Relaxed crystal structures

Mg3Si4O10F2 (Cc), relaxed in r2SCAN+rVV10:
{"group": "Cc", "cell": {"a": 5.256, "b": 9.115, "c": 18.715, "beta": 100.18}, "sites": [["Mg", "4a", 0.0296, 1.0101, -0.0003], ["Mg", "4a", 0.032, 0.324, 0.5], ["Mg", "4a", 0.0342, 0.3419, -0.0002], ["Si", "4a", 0.292, 0.4905, 0.6479], ["Si", "4a", 0.2911, 0.176, 0.1479], ["Si", "4a", 0.2716, 0.3238, 0.3518], ["Si", "4a", 0.2725, 0.3427, 0.8518], ["O", "4a", -0.0119, 0.2561, 0.3226], ["O", "4a", -0.0119, 0.2756, 0.8233], ["O", "4a", 0.2365, 0.4906, 0.559], ["O", "4a", 0.2351, 0.1759, 0.059], ["O", "4a", 0.2772, 0.3428, 0.1763], ["F", "4a", 0.2317, 0.1571, 0.5524], ["F", "4a", 0.3324, -0.0094, 0.4474], ["O", "4a", 0.2865, 0.5095, 0.8234], ["O", "4a", 0.3274, 0.3239, 0.4406], ["O", "4a", 0.3284, 0.3424, 0.9407], ["O", "4a", 0.5755, 0.4228, 0.6771], ["O", "4a", 0.5756, 0.1089, 0.1763]]}

CaMgSi2O6 (C2/c), relaxed in r2SCAN+rVV10:
{"group": "C2/c", "cell": {"a": 9.724, "b": 8.864, "c": 5.239, "beta": 105.73}, "sites": [["Mg", "4e", 0, 0.9092, 0.25], ["Ca", "4e", 0, 0.3022, 0.25], ["Si", "8f", 0.2863, 0.094, 0.23], ["O", "8f", 0.1154, 0.0881, 0.1423], ["O", "8f", 0.3614, 0.2516, 0.3212], ["O", "8f", 0.3513, 0.0189, 0.9945]]}

YMgSiO4F (C2/c), relaxed in r2SCAN+rVV10:
{"group": "C2/c", "cell": {"a": 6.444, "b": 8.816, "c": 6.761, "beta": 112.54}, "sites": [["Y", "4e", 0, 0.1572, 0.25], ["Mg", "4b", 0, 0.5, 0], ["Si", "4e", 0, 0.8208, 0.25], ["F", "4e", 0, 0.4089, 0.25], ["O", "8f", 0.1712, 0.0628, 0.9265], ["O", "8f", 0.3803, 0.2171, 0.376]]}

LaMgSiO4F (C2/c), relaxed in r2SCAN+rVV10:
{"group": "C2/c", "cell": {"a": 6.593, "b": 9.079, "c": 6.894, "beta": 110.98}, "sites": [["La", "4e", 0, 0.156, 0.25], ["Mg", "4b", 0, 0.5, 0], ["Si", "4e", 0, 0.8141, 0.25], ["F", "4e", 0, 0.4209, 0.25], ["O", "8f", 0.1717, 0.075, 0.9189], ["O", "8f", 0.3896, 0.2118, 0.3808]]}

Mg2SiO4 (Fd-3m), relaxed in r2SCAN+rVV10:
{"group": "Fd-3m", "origin": 2, "cell": {"a": 8.046}, "sites": [["Mg", "16d", 0.5, 0.5, 0.5], ["Si", "8a", 0.125, 0.125, 0.125], ["O", "32e", 0.2443, 0.2443, 0.2443]]}
